Relaxed crystal structures

Cu16O7N (I-43m), relaxed in r2SCAN:
{"group": "I-43m", "cell": {"a": 8.479}, "sites": [["N", "2a", 0, 0, 0], ["O", "6b", 0, 0.5, 0.5], ["O", "8c", 0.249, 0.249, 0.249], ["Cu", "8c", 0.1225, 0.1225, 0.1225], ["Cu", "24g", 0.3752, 0.3752, 0.126]]}

CuPt2O6 (Pnnm), relaxed in r2SCAN:
{"group": "Pnnm", "cell": {"a": 4.394, "b": 4.587, "c": 9.285}, "sites": [["Cu", "2a", 0, 0, 0], ["Pt", "4e", 0, 0, 0.3325], ["O", "4g", 0.2752, 0.3373, 0], ["O", "8h", 0.2723, 0.3404, 0.3349]]}

CuPt3O4 (Cmmm), relaxed in r2SCAN:
{"group": "Cmmm", "cell": {"a": 6.021, "b": 6.181, "c": 5.314}, "sites": [["Cu", "2a", 0, 0, 0], ["Pt", "2b", 0.5, 0, 0], ["Pt", "4f", 0.25, 0.25, 0.5], ["O", "8o", 0.2465, 0, 0.25]]}

Zn2AuO3 (P2/m), relaxed in r2SCAN:
{"group": "P2/m", "cell": {"a": 4.84, "b": 5.403, "c": 6.114, "beta": 108.47}, "sites": [["Zn", "2m", 0.2936, 0, 0.6716], ["Zn", "2n", 0.1891, 0.5, 0.3619], ["Au", "1a", 0, 0, 0], ["Au", "1e", 0.5, 0.5, 0], ["O", "2k", 0, 0.2489, 0.5], ["O", "4o", 0.3891, 0.257, 0.2057]]}

CuPt2O3 (Cccm), relaxed in r2SCAN:
{"group": "Cccm", "cell": {"a": 12.944, "b": 4.29, "c": 5.247}, "sites": [["Cu", "4f", 0.25, 0.75, 0], ["Pt", "8l", 0.0871, 0.2539, 0], ["O", "4a", 0, 0, 0.25], ["O", "8g", 0.327, 0, 0.25]]}

CuPt2O3 (P2/m), relaxed in r2SCAN:
{"group": "P2/m", "cell": {"a": 4.301, "b": 5.295, "c": 6.712, "beta": 106.59}, "sites": [["Pt", "1a", 0, 0, 0], ["Cu", "2m", 0.6409, 0, 0.3271], ["Pt", "1e", 0.5, 0.5, 0], ["Pt", "2n", 0.1668, 0.5, 0.3353], ["O", "4o", 0.8284, 0.2492, 0.1707], ["O", "2l", 0.5, 0.25, 0.5]]}

CuPt2O3 (Ama2), relaxed in r2SCAN:
{"group": "Ama2", "cell": {"a": 5.251, "b": 12.935, "c": 4.299}, "sites": [["Cu", "4b", 0.25, 0.0838, 0.25], ["Pt", "4b", 0.25, 0.248, 0.7526], ["Pt", "4b", 0.25, 0.4196, 0.2588], ["O", "4a", 0, 0, 0.0192], ["O", "8c", 0.001, 0.1638, 0.4991]]}

CuPt2O3 (C2/m), relaxed in r2SCAN:
{"group": "C2/m", "cell": {"a": 5.046, "b": 9.018, "c": 6.339, "beta": 106.31}, "sites": [["Pt", "2a", 0, 0, 0], ["Cu", "4g", 0, 0.3326, 0], ["Pt", "2d", 0.5, 0, 0.5], ["Pt", "4h", 0.5, 0.3412, 0.5], ["O", "4i", 0.3987, 0, 0.1762], ["O", "8j", 0.3873, 0.3351, 0.1728]]}
